Relaxed crystal structures

YHfPd6 (P63/mmc), relaxed in r2SCAN:
{"group": "P6_3/mmc", "cell": {"a": 5.701, "c": 9.353}, "sites": [["Y", "2a", 0, 0, 0], ["Hf", "2c", "1/3", "2/3", 0.25], ["Pd", "6g", 0.5, 0, 0], ["Pd", "6h", 0.8269, 0.6538, 0.25]]}

YHfPd6 (R-3m), relaxed in r2SCAN:
{"group": "R-3m", "cell": {"a": 5.709, "c": 27.928}, "sites": [["Y", "6c", 0, 0, 0.1252], ["Hf", "6c", 0, 0, 0.3752], ["Pd", "18h", 0.4979, 0.5021, 0.123], ["Pd", "18h", 0.4976, 0.5024, 0.3732]]}

YHfAu6 (P21/m), relaxed in r2SCAN:
{"group": "P2_1/m", "cell": {"a": 5.004, "b": 6.126, "c": 9.844, "beta": 89.92}, "sites": [["Y", "2e", 0.3409, 0.25, 0.1242], ["Au", "2e", 0.3371, 0.75, 0.1322], ["Au", "4f", 0.8386, -0.011, 0.1321], ["Hf", "2e", 0.6553, 0.75, 0.3773], ["Au", "2e", 0.6586, 0.25, 0.3785], ["Au", "4f", 0.1632, 0, 0.3803]]}

YHfPt6 (R-3m), relaxed in r2SCAN:
{"group": "R-3m", "cell": {"a": 5.728, "c": 28.038}, "sites": [["Y", "6c", 0, 0, 0.1255], ["Hf", "6c", 0, 0, 0.3757], ["Pt", "18h", 0.4981, 0.5019, 0.1232], ["Pt", "18h", 0.4979, 0.5021, 0.3733]]}

YHfAg6 (P4mm), relaxed in r2SCAN:
{"group": "P4mm", "cell": {"a": 3.561, "c": 12.143}, "sites": [["Y", "1a", 0, 0, 0], ["Ag", "1b", 0.5, 0.5, 0.1408], ["Ag", "1a", 0, 0, 0.2575], ["Hf", "1b", 0.5, 0.5, 0.381], ["Ag", "1a", 0, 0, 0.5053], ["Ag", "1b", 0.5, 0.5, 0.6222], ["Ag", "1a", 0, 0, 0.7419], ["Ag", "1b", 0.5, 0.5, 0.858]]}

Ag (Im-3m), relaxed in r2SCAN:
{"group": "Im-3m", "cell": {"a": 3.265}, "sites": [["Ag", "2a", 0, 0, 0]]}

YHfAu6 (P4mm), relaxed in r2SCAN:
{"group": "P4mm", "cell": {"a": 3.618, "c": 11.696}, "sites": [["Y", "1a", 0, 0, 0], ["Au", "1b", 0.5, 0.5, 0.1347], ["Au", "1a", 0, 0, 0.2609], ["Hf", "1b", 0.5, 0.5, 0.3813], ["Au", "1a", 0, 0, 0.5022], ["Au", "1b", 0.5, 0.5, 0.6225], ["Au", "1a", 0, 0, 0.7458], ["Au", "1b", 0.5, 0.5, 0.8682]]}

YHf2Au7 (P4/nmm), relaxed in r2SCAN:
{"group": "P4/nmm", "origin": 2, "cell": {"a": 3.598, "c": 29.336}, "sites": [["Au", "2c", 0.25, 0.25, 0.0251], ["Au", "2c", 0.25, 0.25, 0.927], ["Hf", "2c", 0.25, 0.25, 0.1214], ["Au", "2c", 0.25, 0.25, 0.8302], ["Au", "2c", 0.25, 0.25, 0.2202], ["Y", "2c", 0.25, 0.25, 0.7263], ["Au", "2c", 0.25, 0.25, 0.3277], ["Au", "2c", 0.25, 0.25, 0.6216], ["Hf", "2c", 0.25, 0.25, 0.4258], ["Au", "2c", 0.25, 0.25, 0.5241]]}

YHfAu5 (P4/nmm), relaxed in r2SCAN:
{"group": "P4/nmm", "origin": 2, "cell": {"a": 3.621, "c": 20.599}, "sites": [["Au", "2c", 0.25, 0.25, 0.0342], ["Au", "2c", 0.25, 0.25, 0.8951], ["Y", "2c", 0.25, 0.25, 0.179], ["Au", "2c", 0.25, 0.25, 0.7443], ["Au", "2c", 0.25, 0.25, 0.3278], ["Hf", "2c", 0.25, 0.25, 0.6055], ["Au", "2c", 0.25, 0.25, 0.4659]]}

YHf2Au7 (P4/mmm), relaxed in r2SCAN:
{"group": "P4/mmm", "cell": {"a": 3.582, "c": 14.833}, "sites": [["Y", "1a", 0, 0, 0], ["Au", "2h", 0.5, 0.5, 0.1072], ["Au", "2g", 0, 0, 0.2071], ["Hf", "2h", 0.5, 0.5, 0.3028], ["Au", "2g", 0, 0, 0.4001], ["Au", "1d", 0.5, 0.5, 0.5]]}

YHf2Au7 (Pmmn), relaxed in r2SCAN:
{"group": "Pmmn", "origin": 2, "cell": {"a": 4.999, "b": 15.288, "c": 5.015}, "sites": [["Y", "2a", 0.25, 0.25, 0.4017], ["Au", "4e", 0.25, 0.3735, 0.8954], ["Au", "4e", 0.25, 0.4669, 0.3827], ["Hf", "4e", 0.25, 0.5661, 0.8866], ["Au", "4e", 0.25, 0.6547, 0.399], ["Au", "2b", 0.25, 0.75, 0.9157]]}
